Relaxed structures from a DFT study of atomic O adsorbed on bare IrO2(110)

They can include metastable forms and reference structures, such as a clean host or a free molecule. Learned potentials proposed many of the starting structures, and made any amorphous part.

A slab (Ir36O73), relaxed in r2SCAN+rVV10 with the first 36 atoms held:
109
Lattice="11.395 0 0 -4.3741 10.5221 0 0 0 26" pbc="T T F"
O 0 0 5
O 8.767 1.754 5
O 6.139 3.507 5
O 3.51 5.261 5
O 0.882 7.015 5
O -1.746 8.768 5
O 2.398 0.747 6.21
Ir 4.383 0.877 6.21
Ir 10.081 0.877 6.21
O 6.369 1.006 6.21
O -0.23 2.501 6.21
Ir 1.755 2.631 6.21
Ir 7.453 2.631 6.21
O 3.741 2.76 6.21
O 8.537 4.255 6.21
Ir -0.873 4.384 6.21
Ir 4.824 4.384 6.21
O 1.113 4.513 6.21
O 5.908 6.008 6.21
Ir 2.196 6.138 6.21
Ir 7.894 6.138 6.21
O -1.516 6.267 6.21
O 3.28 7.762 6.21
Ir -0.432 7.891 6.21
Ir 5.266 7.891 6.21
O 7.251 8.021 6.21
O 0.652 9.516 6.21
Ir -3.06 9.645 6.21
Ir 2.638 9.645 6.21
O 4.623 9.774 6.21
O 0 0 7.419
O 8.767 1.754 7.419
O 6.139 3.507 7.419
O 3.51 5.261 7.419
O 0.882 7.015 7.419
O -1.746 8.768 7.419
O 4.246 0.671 8.125
O 1.643 2.474 8.131
O -1.011 4.177 8.124
O 7.792 5.973 8.131
O 5.128 7.684 8.125
O 2.5 9.438 8.126
O 6.74 1.562 9.279
Ir 3.029 1.691 9.341
O 4.113 3.316 9.288
Ir 0.385 3.453 9.349
O 1.476 5.073 9.293
Ir 9.18 5.187 9.349
O -1.138 6.817 9.293
Ir 6.538 6.953 9.341
O 7.623 8.578 9.288
Ir 3.911 8.706 9.344
O 4.995 10.33 9.279
Ir 1.282 10.46 9.343
O 1.944 0.066 9.437
Ir 8.723 1.687 9.362
O -0.686 1.816 9.422
Ir 6.096 3.444 9.367
O 8.08 3.57 9.422
Ir 3.467 5.197 9.37
O 5.454 5.328 9.437
Ir 0.843 6.955 9.368
O 2.827 7.081 9.442
Ir -1.788 8.703 9.37
O 0.198 8.836 9.442
Ir 6.979 10.458 9.367
O 4.439 0.961 10.561
O 1.8 2.704 10.556
O -0.908 4.33 10.596
O 7.945 6.206 10.556
O 5.323 7.974 10.562
O 2.698 9.736 10.564
O 8.667 1.603 11.31
O 6.048 3.369 11.319
O 3.421 5.124 11.321
O 0.797 6.886 11.315
O -1.837 8.632 11.321
O 6.929 10.384 11.319
O 2.303 0.612 12.526
Ir 4.284 0.734 12.466
Ir 9.98 0.731 12.542
O -0.328 2.362 12.455
Ir 1.657 2.488 12.452
Ir 7.358 2.481 12.541
O 8.447 4.111 12.454
O 1.01 4.377 12.546
O 5.82 5.868 12.526
Ir 2.105 6.003 12.545
Ir 7.801 5.992 12.452
O -1.601 6.12 12.546
O 3.193 7.626 12.532
Ir 5.173 7.744 12.466
Ir -0.52 7.755 12.545
O 0.561 9.382 12.532
Ir 2.542 9.501 12.471
O 6.269 0.862 12.604
O 3.64 2.618 12.603
Ir -0.966 4.243 12.607
Ir 4.73 4.24 12.553
O 7.159 7.873 12.603
Ir -3.156 9.502 12.553
O 4.53 9.626 12.605
O 8.673 1.613 13.697
O 6.062 3.382 13.707
O 3.432 5.148 13.708
O 0.811 6.907 13.701
O -1.819 8.653 13.708
O 6.936 10.403 13.707
O -1.019 4.163 14.356

A slab (Ir36O73, net moment 0.4 μB), relaxed in r2SCAN+rVV10 with the first 36 atoms held:
109
Lattice="11.395 0 0 -4.3741 10.5221 0 0 0 26" pbc="T T F"
O 0 0 5
O 8.767 1.754 5
O 6.139 3.507 5
O 3.51 5.261 5
O 0.882 7.015 5
O -1.746 8.768 5
O 2.398 0.747 6.21
Ir 4.383 0.877 6.21
Ir 10.081 0.877 6.21
O 6.369 1.006 6.21
O -0.23 2.501 6.21
Ir 1.755 2.631 6.21
Ir 7.453 2.631 6.21
O 3.741 2.76 6.21
O 8.537 4.255 6.21
Ir -0.873 4.384 6.21
Ir 4.824 4.384 6.21
O 1.113 4.513 6.21
O 5.908 6.008 6.21
Ir 2.196 6.138 6.21
Ir 7.894 6.138 6.21
O -1.516 6.267 6.21
O 3.28 7.762 6.21
Ir -0.432 7.891 6.21
Ir 5.266 7.891 6.21
O 7.251 8.021 6.21
O 0.652 9.516 6.21
Ir -3.06 9.645 6.21
Ir 2.638 9.645 6.21
O 4.623 9.774 6.21
O 0 0 7.419
O 8.767 1.754 7.419
O 6.139 3.507 7.419
O 3.51 5.261 7.419
O 0.882 7.015 7.419
O -1.746 8.768 7.419
O 4.247 0.672 8.125
O 1.62 2.426 8.124
O -0.982 4.227 8.13
O 7.758 5.934 8.124
O 5.163 7.729 8.13
O 2.501 9.442 8.124
O 6.742 1.565 9.28
Ir 3.03 1.694 9.342
O 4.114 3.319 9.28
Ir 0.403 3.447 9.339
O 1.487 5.073 9.287
Ir 9.154 5.208 9.349
O -1.153 6.827 9.293
Ir 6.552 6.944 9.349
O 7.628 8.571 9.293
Ir 3.91 8.71 9.339
O 4.995 10.334 9.287
Ir 1.283 10.462 9.342
O 1.945 0.069 9.442
Ir 8.727 1.693 9.367
O -0.682 1.822 9.437
Ir 6.097 3.445 9.364
O 8.084 3.574 9.421
Ir 3.47 5.201 9.367
O 5.454 5.328 9.421
Ir 0.839 6.952 9.37
O 2.826 7.084 9.437
Ir -1.786 8.709 9.369
O 0.199 8.837 9.442
Ir 6.98 10.458 9.37
O 4.446 0.97 10.562
O 1.813 2.717 10.558
O -0.828 4.453 10.555
O 7.863 6.092 10.589
O 5.312 7.96 10.555
O 2.696 9.732 10.558
O 8.678 1.621 11.319
O 6.043 3.365 11.314
O 3.422 5.129 11.319
O 0.794 6.882 11.321
O -1.831 8.642 11.319
O 6.933 10.39 11.321
Ir -0.969 4.245 12.45
Ir 5.174 7.749 12.45
O 2.31 0.618 12.531
Ir 4.29 0.736 12.47
O -0.323 2.366 12.521
Ir 1.658 2.491 12.462
Ir 7.355 2.487 12.546
O 8.446 4.11 12.479
Ir 4.73 4.237 12.546
O 5.81 5.869 12.479
O 3.191 7.625 12.521
Ir -0.52 7.76 12.549
O 0.567 9.385 12.531
Ir -3.147 9.512 12.549
Ir 2.546 9.501 12.462
Ir 9.987 0.737 12.553
O 6.277 0.861 12.597
O 3.642 2.619 12.597
O 1.015 4.375 12.595
Ir 2.103 5.997 12.553
Ir 7.803 6.001 12.633
O -1.604 6.133 12.559
O 7.161 7.888 12.559
O 4.532 9.631 12.595
O 8.681 1.634 13.709
O 6.041 3.361 13.702
O 3.433 5.135 13.709
O 0.806 6.906 13.71
O -1.813 8.668 13.707
O 6.95 10.41 13.71
O 7.761 5.938 14.394

A slab (Ir36O73, net moment 0.8 μB), relaxed in rev-vdW-DF2 with the first 36 atoms held:
109
Lattice="11.4679 0 0 -4.4021 10.5894 0 0 0 26.1664" pbc="T T F"
O 0 0 5.032
O 8.823 1.765 5.032
O 6.178 3.529 5.032
O 3.533 5.295 5.032
O 0.888 7.06 5.032
O -1.757 8.824 5.032
O 2.413 0.752 6.25
Ir 4.411 0.883 6.25
Ir 10.146 0.883 6.25
O 6.41 1.012 6.25
O -0.232 2.517 6.25
Ir 1.766 2.648 6.25
Ir 7.501 2.648 6.25
O 3.765 2.778 6.25
O 8.592 4.282 6.25
Ir -0.879 4.412 6.25
Ir 4.855 4.412 6.25
O 1.12 4.542 6.25
O 5.946 6.046 6.25
Ir 2.21 6.177 6.25
Ir 7.944 6.177 6.25
O -1.526 6.307 6.25
O 3.301 7.812 6.25
Ir -0.435 7.941 6.25
Ir 5.3 7.941 6.25
O 7.297 8.072 6.25
O 0.656 9.577 6.25
Ir -3.08 9.707 6.25
Ir 2.655 9.707 6.25
O 4.653 9.837 6.25
O 0 0 7.467
O 8.823 1.765 7.467
O 6.178 3.529 7.467
O 3.533 5.295 7.467
O 0.888 7.06 7.467
O -1.757 8.824 7.467
O 4.254 0.646 8.191
O 1.606 2.408 8.191
O -1.026 4.204 8.198
O 7.779 5.93 8.192
O 5.164 7.725 8.198
O 2.496 9.467 8.191
O 6.775 1.559 9.326
O 4.129 3.325 9.326
O 1.485 5.09 9.334
O -1.17 6.856 9.34
O 7.667 8.611 9.34
O 5.017 10.384 9.334
Ir 3.039 1.69 9.41
Ir 8.772 1.687 9.43
Ir 0.394 3.452 9.409
Ir 6.125 3.45 9.426
Ir 3.481 5.218 9.43
Ir 9.203 5.225 9.418
Ir 0.834 6.982 9.434
Ir 6.583 6.973 9.418
Ir -1.808 8.75 9.431
Ir 3.924 8.748 9.409
Ir 1.281 10.513 9.41
Ir 7.014 10.509 9.434
O 1.947 0.053 9.525
O -0.698 1.816 9.521
O 8.123 3.578 9.504
O 5.477 5.344 9.504
O 2.832 7.112 9.521
O 0.19 8.878 9.525
O 4.47 0.968 10.635
O 1.82 2.728 10.633
O -0.831 4.486 10.628
O 5.349 8.015 10.628
O 2.708 9.788 10.633
O 7.904 6.117 10.674
O 8.715 1.602 11.396
O 6.061 3.356 11.389
O 3.424 5.133 11.396
O 0.782 6.901 11.399
O -1.858 8.673 11.394
O 6.961 10.431 11.399
Ir -0.993 4.239 12.545
Ir 5.183 7.769 12.545
O 2.308 0.596 12.646
Ir 4.296 0.71 12.568
Ir 10.03 0.71 12.641
O -0.341 2.357 12.639
Ir 1.649 2.475 12.563
Ir 7.38 2.472 12.629
O 8.483 4.111 12.559
Ir 4.74 4.233 12.629
O 5.83 5.88 12.559
Ir 2.095 6.004 12.641
O -1.641 6.139 12.646
O 3.195 7.65 12.639
Ir -0.545 7.78 12.634
O 7.185 7.901 12.646
O 0.552 9.419 12.646
Ir -3.187 9.543 12.634
Ir 2.54 9.532 12.563
O 6.293 0.833 12.707
O 3.644 2.601 12.707
O 0.998 4.367 12.708
Ir 7.832 6.009 12.711
O 4.537 9.657 12.708
O 8.716 1.614 13.801
O 6.063 3.357 13.792
O 3.435 5.137 13.801
O 0.79 6.918 13.803
O -1.849 8.688 13.797
O 6.973 10.445 13.803
O 7.782 5.934 14.482

A slab (Ir36O73, net moment 0.9 μB), relaxed in vdW-DF2 with the first 36 atoms held:
109
Lattice="11.7722 0 0 -4.5189 10.8703 0 0 0 26.8606" pbc="T T F"
O 0 0 5.165
O 9.057 1.812 5.165
O 6.342 3.623 5.165
O 3.626 5.435 5.165
O 0.911 7.247 5.165
O -1.804 9.058 5.165
O 2.477 0.772 6.416
Ir 4.528 0.906 6.416
Ir 10.415 0.906 6.416
O 6.58 1.039 6.416
O -0.238 2.584 6.416
Ir 1.813 2.718 6.416
Ir 7.7 2.718 6.416
O 3.865 2.851 6.416
O 8.82 4.396 6.416
Ir -0.902 4.529 6.416
Ir 4.984 4.529 6.416
O 1.15 4.662 6.416
O 6.104 6.207 6.416
Ir 2.269 6.341 6.416
Ir 8.155 6.341 6.416
O -1.566 6.474 6.416
O 3.389 8.019 6.416
Ir -0.446 8.152 6.416
Ir 5.44 8.152 6.416
O 7.491 8.287 6.416
O 0.674 9.831 6.416
Ir -3.161 9.964 6.416
Ir 2.725 9.964 6.416
O 4.776 10.098 6.416
O 0 0 7.665
O 9.057 1.812 7.665
O 6.342 3.623 7.665
O 3.626 5.435 7.665
O 0.911 7.247 7.665
O -1.804 9.058 7.665
O 4.395 0.707 8.416
O 1.677 2.515 8.415
O -1.028 4.353 8.423
O 8.016 6.133 8.42
O 5.326 7.968 8.422
O 2.591 9.762 8.415
O 6.968 1.619 9.601
O 4.251 3.432 9.601
O 1.537 5.244 9.607
O -1.188 7.057 9.614
O 7.884 8.858 9.614
O 5.163 10.679 9.607
Ir 3.133 1.755 9.669
Ir 9.019 1.754 9.686
Ir 0.418 3.565 9.667
Ir 6.302 3.563 9.682
O 8.353 3.697 9.746
Ir 3.588 5.378 9.686
Ir 9.46 5.387 9.68
O 5.638 5.509 9.746
Ir 0.871 7.188 9.689
Ir 6.774 7.18 9.68
Ir -1.841 9.003 9.687
Ir 4.043 9.001 9.667
Ir 1.329 10.813 9.669
Ir 7.214 10.81 9.689
O 2.013 0.077 9.762
O -0.701 1.887 9.76
O 2.923 7.323 9.76
O 0.21 9.135 9.762
O 4.586 0.991 10.93
O 1.867 2.797 10.928
O -0.854 4.601 10.924
O 5.487 8.224 10.924
O 2.778 10.045 10.928
O 8.127 6.298 10.968
O 8.976 1.689 11.707
O 6.252 3.489 11.701
O 3.544 5.314 11.707
O 0.834 7.13 11.709
O -1.876 8.951 11.704
O 7.175 10.753 11.709
Ir 4.442 0.776 12.921
Ir 1.724 2.589 12.915
O 8.741 4.264 12.933
Ir -0.987 4.399 12.895
O 6.012 6.085 12.933
Ir 5.352 8.024 12.895
Ir 2.64 9.833 12.915
O 2.399 0.658 13.011
Ir 10.328 0.776 12.994
O -0.318 2.466 13.004
Ir 7.608 2.585 12.983
Ir 4.897 4.394 12.983
Ir 2.183 6.211 12.994
O -1.648 6.349 12.997
O 3.311 7.9 13.003
Ir -0.528 8.034 12.986
O 7.406 8.162 12.997
O 0.598 9.715 13.01
Ir -3.24 9.843 12.986
O 6.492 0.903 13.06
O 3.772 2.718 13.06
O 1.057 4.531 13.059
Ir 8.072 6.217 13.074
O 4.689 9.962 13.059
O 8.976 1.7 14.177
O 6.255 3.493 14.168
O 3.554 5.317 14.177
O 0.838 7.144 14.178
O -1.869 8.96 14.172
O 7.186 10.763 14.178
O 8.035 6.161 14.877

A slab (Ir36O73, net moment 1 μB), relaxed in RPBE with the first 36 atoms held:
109
Lattice="11.5876 0 0 -4.448 10.6999 0 0 0 26.4394" pbc="T T F"
O 0 0 5.085
O 8.915 1.784 5.085
O 6.243 3.566 5.085
O 3.569 5.35 5.085
O 0.897 7.134 5.085
O -1.776 8.916 5.085
O 2.438 0.76 6.315
Ir 4.457 0.892 6.315
Ir 10.251 0.892 6.315
O 6.477 1.023 6.315
O -0.234 2.543 6.315
Ir 1.785 2.675 6.315
Ir 7.579 2.675 6.315
O 3.804 2.807 6.315
O 8.681 4.327 6.315
Ir -0.888 4.458 6.315
Ir 4.905 4.458 6.315
O 1.132 4.589 6.315
O 6.008 6.109 6.315
Ir 2.233 6.242 6.315
Ir 8.027 6.242 6.315
O -1.542 6.373 6.315
O 3.335 7.893 6.315
Ir -0.439 8.024 6.315
Ir 5.355 8.024 6.315
O 7.373 8.157 6.315
O 0.663 9.677 6.315
Ir -3.112 9.808 6.315
Ir 2.683 9.808 6.315
O 4.701 9.939 6.315
O 0 0 7.544
O 8.915 1.784 7.544
O 6.243 3.566 7.544
O 3.569 5.35 7.544
O 0.897 7.134 7.544
O -1.776 8.916 7.544
O 4.341 0.717 8.278
O 1.664 2.496 8.278
O -0.994 4.313 8.286
O 7.902 6.054 8.283
O 5.261 7.87 8.286
O 2.564 9.628 8.278
O 6.87 1.612 9.467
Ir 3.095 1.744 9.513
Ir 8.888 1.743 9.537
O 4.196 3.396 9.467
Ir 0.422 3.526 9.511
Ir 6.214 3.524 9.534
O 1.525 5.179 9.472
Ir 3.543 5.31 9.537
Ir 9.322 5.32 9.526
O -1.158 6.965 9.479
Ir 0.868 7.092 9.54
Ir 6.68 7.083 9.526
O 7.772 8.738 9.479
Ir -1.802 8.878 9.538
Ir 3.991 8.876 9.511
O 5.094 10.529 9.472
Ir 1.319 10.66 9.513
Ir 7.112 10.657 9.54
O 1.992 0.091 9.597
O -0.681 1.873 9.594
O 8.232 3.655 9.583
O 5.561 5.437 9.583
O 2.887 7.223 9.594
O 0.217 9.007 9.597
O -0.836 4.538 10.75
O 5.408 8.104 10.75
O 4.522 0.987 10.755
O 1.843 2.762 10.752
O 8.008 6.213 10.796
O 2.741 9.896 10.752
O 8.859 1.699 11.532
O 6.177 3.47 11.527
O 3.513 5.266 11.532
O 0.843 7.052 11.534
O -1.823 8.845 11.53
O 7.085 10.618 11.534
Ir 4.396 0.799 12.71
Ir 1.72 2.585 12.703
Ir -0.949 4.367 12.687
Ir 5.293 7.933 12.687
Ir 2.623 9.713 12.703
O 2.387 0.686 12.815
Ir 10.19 0.8 12.795
O -0.289 2.466 12.809
Ir 7.512 2.578 12.786
O 8.628 4.234 12.754
Ir 4.843 4.359 12.786
O 5.944 6.026 12.754
Ir 2.172 6.149 12.795
O -1.601 6.282 12.804
O 3.285 7.813 12.809
Ir -0.495 7.944 12.787
O 7.312 8.067 12.804
O 0.615 9.6 12.815
Ir -3.165 9.725 12.787
O 6.412 0.919 12.859
O 3.734 2.707 12.859
O 1.061 4.493 12.858
Ir 7.969 6.154 12.886
O 4.638 9.838 12.858
O 8.856 1.703 13.962
O 6.175 3.465 13.954
O 3.518 5.264 13.962
O 0.849 7.068 13.962
O -1.814 8.86 13.956
O 7.098 10.631 13.962
O 7.942 6.114 14.667
